Relaxed structures from a DFT study of the aqueous equilibrium [Cu(H2O)6]²⁺ + C4H4O4²⁻ ⇌ [Cu(C4H4O4)(H2O)5] + H2O; ligand, in any protonation state: succinate

They can include metastable forms and fragments. Learned potentials proposed many of the starting structures.

A dissolved species (4 C, 1 Cu, 14 H and 9 O atoms, doublet), relaxed in B3LYP-D4 in a continuum of water:
28
pbc="F F F"
Cu 1.211 -0.661 -0.178
O -2.353 0.362 -1.527
C -1.814 1.45 -1.174
O -0.931 2.052 -1.86
C -2.233 2.054 0.167
C -2.353 0.996 1.27
C -1.168 0.045 1.318
O -0.092 0.46 0.758
O -1.282 -1.076 1.868
H -3.212 2.544 0.031
H -1.514 2.836 0.444
H -3.259 0.384 1.152
H -2.433 1.482 2.257
O -0.444 -1.587 -1.579
O 2.666 -1.721 -1.138
O 2.956 0.332 1.08
O 1.426 0.8 -1.597
O 0.94 -2.215 1.108
H 0.564 1.291 -1.729
H 0.085 -1.924 1.557
H 2.532 -2.682 -1.079
H -0.837 -2.366 -1.157
H 3.696 -0.265 1.271
H 2.641 0.618 1.951
H -1.178 -0.924 -1.624
H 2.064 1.47 -1.303
H 2.703 -1.521 -2.089
H 1.618 -2.234 1.802

A dissolved species (4 C, 1 Cu, 12 H and 8 O atoms, doublet), relaxed in B3LYP-D4 in a continuum of water:
25
pbc="F F F"
Cu -0.592 1.528 0.41
O -0.409 0.342 -1.127
C 0.731 -0.001 -1.618
O 1.722 0.76 -1.672
C 0.819 -1.44 -2.085
C 0.715 -2.414 -0.889
C -0.645 -2.357 -0.191
O -0.693 -1.858 0.99
O -1.65 -2.787 -0.799
H -0.003 -1.634 -2.791
H 1.772 -1.595 -2.608
H 1.518 -2.206 -0.167
H 0.857 -3.436 -1.273
O 0.766 2.787 -0.349
O -1.112 2.899 1.791
O 0.872 0.231 1.617
O -2.113 0.368 1.081
H 1.312 2.149 -0.91
H 1.363 3.16 0.321
H -0.388 3.474 2.092
H -1.498 2.512 2.596
H 0.44 -0.652 1.463
H 0.823 0.379 2.573
H -2.868 0.357 0.47
H -1.741 -0.566 1.075

A dissolved species (4 C, 1 Cu, 8 H and 6 O atoms, doublet), relaxed in B3LYP-D4 in a continuum of water:
19
pbc="F F F"
Cu 0.489 -0.406 1.151
O -1.294 0.31 1.137
C -1.919 0.501 0.016
O -3.065 0.969 -0.018
C -1.173 0.16 -1.266
C -0.276 1.307 -1.743
C 0.938 1.697 -0.907
O 1.301 0.99 0.111
O 1.592 2.693 -1.257
H -1.914 -0.046 -2.051
H -0.581 -0.76 -1.127
H 0.124 1.053 -2.739
H -0.871 2.223 -1.887
O -0.155 -1.805 2.445
O 2.331 -1.192 1.343
H -1.116 -1.948 2.388
H 2.4 -2.162 1.376
H 0.255 -2.685 2.392
H 2.934 -0.9 0.637

A dissolved species (4 C, 1 Cu, 10 H and 7 O atoms, doublet), relaxed in B3LYP-D4 in a continuum of water:
22
pbc="F F F"
Cu -0.045 -0.55 -0.968
O 1.292 0.731 -0.38
C 1.205 1.886 0.201
O 2.208 2.602 0.351
C -0.152 2.335 0.726
C -0.609 1.507 1.938
C -0.819 0.035 1.627
O -1.332 -0.243 0.468
O -0.515 -0.842 2.452
H -0.081 3.391 1.014
H -0.894 2.249 -0.082
H 0.095 1.602 2.776
H -1.582 1.898 2.284
O -1.476 -1.651 -1.899
O 1.063 -0.753 -2.657
O 0.86 -2.316 0.28
H -2.082 -2.063 -1.261
H -1.155 -2.373 -2.465
H 1.987 -0.488 -2.511
H 1.098 -1.648 -3.037
H 0.436 -2.138 1.143
H 0.498 -3.171 0

A dissolved species with 12 outer waters (4 C, 1 Cu, 38 H and 21 O atoms, doublet), relaxed in B3LYP-D4 in a continuum of water:
64
pbc="F F F"
Cu 0.694 -0.193 0.571
O -3.039 0.861 -0.712
C -2.444 1.945 -0.488
O -1.59 2.448 -1.295
C -2.745 2.682 0.812
C -2.786 1.744 2.022
C -1.589 0.817 2.137
O -0.542 1.12 1.467
O -1.671 -0.203 2.867
H -3.733 3.159 0.7
H -2.015 3.484 0.961
H -3.683 1.109 2.013
H -2.837 2.333 2.954
O -1.106 -1.044 -0.73
O 1.933 -1.5 -0.374
O 2.582 0.691 1.789
O 0.915 1.176 -0.912
O 0.366 -1.612 1.954
H 0.071 1.665 -1.04
H -0.364 -1.217 2.502
H 1.47 -2.386 -0.478
H -1.456 -1.909 -0.415
H 3.288 0.023 1.692
H 2.87 1.456 1.252
H -1.869 -0.42 -0.741
H 1.594 1.853 -0.663
H 2.169 -1.217 -1.303
H 1.133 -1.802 2.561
O 0.708 -3.83 -0.716
H 0.525 -3.842 -1.687
H -0.176 -3.769 -0.298
O 2.491 -2.271 3.471
H 2.678 -1.626 4.169
H 3.185 -2.116 2.786
O 4.06 -1.662 1.317
H 3.4 -1.729 0.585
H 4.905 -1.982 0.969
O 0.594 3.757 1.532
H 0.158 2.879 1.538
H 0.175 4.231 0.775
O 2.426 -0.874 -2.934
H 2.731 0.041 -3.027
H 1.458 -0.848 -3.16
O -1.448 1.428 -3.819
H -0.908 2.067 -4.307
H -1.508 1.795 -2.897
O 0.255 -3.699 -3.454
H -0.013 -2.757 -3.559
H -0.509 -4.215 -3.752
O -0.254 -0.998 -3.29
H -0.553 -1.051 -2.344
H -0.658 -0.158 -3.616
O -3.239 -2.419 2.39
H -3.211 -2.939 3.207
H -2.75 -1.59 2.6
O -1.935 -3.477 0.253
H -2.601 -3.943 -0.275
H -2.409 -3.165 1.067
O -0.508 4.859 -0.766
H -0.919 3.986 -1.009
H 0.2 4.994 -1.414
O 2.718 2.904 0.136
H 3.284 3.583 -0.258
H 2.032 3.373 0.686

A dissolved species with 12 outer waters (4 C, 1 Cu, 32 H and 18 O atoms, doublet), relaxed in B3LYP-D4 in a continuum of water:
55
pbc="F F F"
Cu -0.268 0.507 -0.255
O -2.161 0.816 -0.501
C -2.87 1.619 -1.205
O -4.101 1.434 -1.339
C -2.285 2.852 -1.881
C -0.785 3.15 -1.761
C 0.069 2.179 -2.552
O 0.224 0.996 -2.058
O 0.575 2.497 -3.643
H -2.846 3.704 -1.464
H -2.579 2.799 -2.942
H -0.603 4.164 -2.141
H -0.472 3.133 -0.704
O -0.669 -0.675 1.288
O 1.611 0.713 0.3
H -1.607 -1.018 1.336
H 1.928 0.205 1.1
H -0.07 -1.475 1.246
H 2.275 0.535 -0.428
O -5.052 -0.727 -0.025
H -5.831 -0.424 0.465
H -4.711 0.079 -0.502
O -3.556 -0.962 4.228
H -4.275 -1.515 4.569
H -3.441 -1.24 3.287
O 2.143 -2.372 -1.413
H 1.511 -2.15 -2.135
H 2.716 -1.572 -1.386
O -3.128 -1.659 1.598
H -3.845 -1.315 0.993
H -3.121 -2.621 1.472
O 0.609 -1.315 -3.513
H 1.344 -1.055 -4.092
H 0.416 -0.48 -3.027
O 3.395 0.104 -1.575
H 4.332 0.341 -1.387
H 3.205 0.382 -2.505
O 0.239 0.386 3.74
H -0.202 0.117 2.907
H -0.219 -0.141 4.438
O 1.098 -2.653 1.043
H 1.46 -2.599 0.113
H 0.879 -3.583 1.202
O 6.019 0.755 -1.012
H 6.522 -0.016 -0.707
H 6.083 1.391 -0.282
O -1.198 -1.078 5.603
H -0.908 -2.001 5.651
H -2.068 -1.105 5.131
O 2.675 0.771 -4.156
H 1.92 1.403 -4.05
H 3.326 1.237 -4.702
O 2.45 -0.664 2.453
H 1.753 -0.336 3.07
H 2.092 -1.513 2.114
